Relaxed surfaces of PtW (Pmma)

Miller indices refer to the conventional cell with roughly a = 4.5 Å, b = 2.8 Å, c = 4.9 Å. A slab's termination, or an adsorbate's site, needn't be the most stable one. Unless it was free, the lattice is the bulk crystal's, which may come from another functional.

A (001) slab (6 Pt and 6 W atoms), relaxed in r2SCAN:
12
Lattice="2.7401 0 0 0 4.4855 0 0 0 28.0158" pbc="T T F"
Pt 1.37 1.121 7.531
W 0 3.364 8.193
W 0 1.121 9.848
Pt 1.37 3.364 10.716
Pt 1.37 1.121 12.338
W 0 3.364 13.199
W 0 1.121 14.817
Pt 1.37 3.364 15.678
Pt 1.37 1.121 17.3
W 0 3.364 18.168
W 0 1.121 19.823
Pt 1.37 3.364 20.485

A (100) slab (6 Pt and 6 W atoms), relaxed in r2SCAN:
12
Lattice="2.7401 0 0 0 4.9635 0 0 0 25.9537" pbc="T T F"
W 0 1.684 7.444
Pt 1.37 4.058 7.384
Pt 1.37 0.791 9.616
W 0 3.274 9.57
Pt 1.37 4.15 11.85
W 0 1.67 11.878
Pt 1.37 0.814 14.104
W 0 3.293 14.075
Pt 1.37 4.173 16.338
W 0 1.69 16.384
W 0 3.279 18.51
Pt 1.37 0.906 18.57

A (011) slab (12 Pt and 12 W atoms), relaxed in r2SCAN:
24
Lattice="4.4855 0 0 0 5.6696 0 0 0 27.5146" pbc="T T F"
Pt 1.121 0.041 7.458
W 1.121 2.81 7.497
Pt 3.364 1.583 8.064
W 3.364 4.379 8.186
W 1.121 1.49 9.709
Pt 1.121 4.304 9.824
W 3.364 2.921 10.476
Pt 3.364 0.079 10.559
W 1.121 0.132 12.208
Pt 1.121 2.955 12.163
Pt 3.364 4.38 12.942
W 3.364 1.558 12.958
Pt 1.121 1.662 14.573
W 1.121 4.484 14.556
W 3.364 0.241 15.307
Pt 3.364 3.087 15.352
Pt 1.121 0.293 16.955
W 1.121 3.121 17.039
Pt 3.364 1.738 17.69
W 3.364 4.552 17.806
W 1.121 1.663 19.329
Pt 1.121 4.459 19.45
W 3.364 3.232 20.017
Pt 3.364 0.331 20.057

A (111) slab (14 Pt and 14 W atoms), relaxed in r2SCAN:
28
Lattice="5.2562 0 0 1.4285 5.4867 0 0 0 27.8018" pbc="T T F"
Pt 5.095 1.605 7.423
W 5.769 4.254 7.492
W 2.405 2.278 7.742
Pt 3.132 5.063 7.756
W 4.301 3.258 9.425
Pt 3.619 0.509 9.496
W 1.006 1.289 9.789
Pt 1.656 4.017 9.869
W 2.871 2.234 11.607
Pt 3.579 4.986 11.599
W 4.778 0.277 11.977
Pt 5.49 3.007 11.977
W 1.442 1.238 13.715
Pt 2.157 3.979 13.721
Pt 4.07 2.011 14.081
W 4.785 4.753 14.087
W 5.276 0.227 15.825
Pt 5.994 2.983 15.825
Pt 2.648 1.005 16.203
W 3.356 3.757 16.194
Pt 4.571 1.973 17.933
W 5.221 4.701 18.013
Pt 2.608 5.481 18.306
W 1.926 2.733 18.377
Pt 3.095 0.928 20.046
W 3.822 3.713 20.06
W 0.458 1.737 20.31
Pt 6.388 4.385 20.378
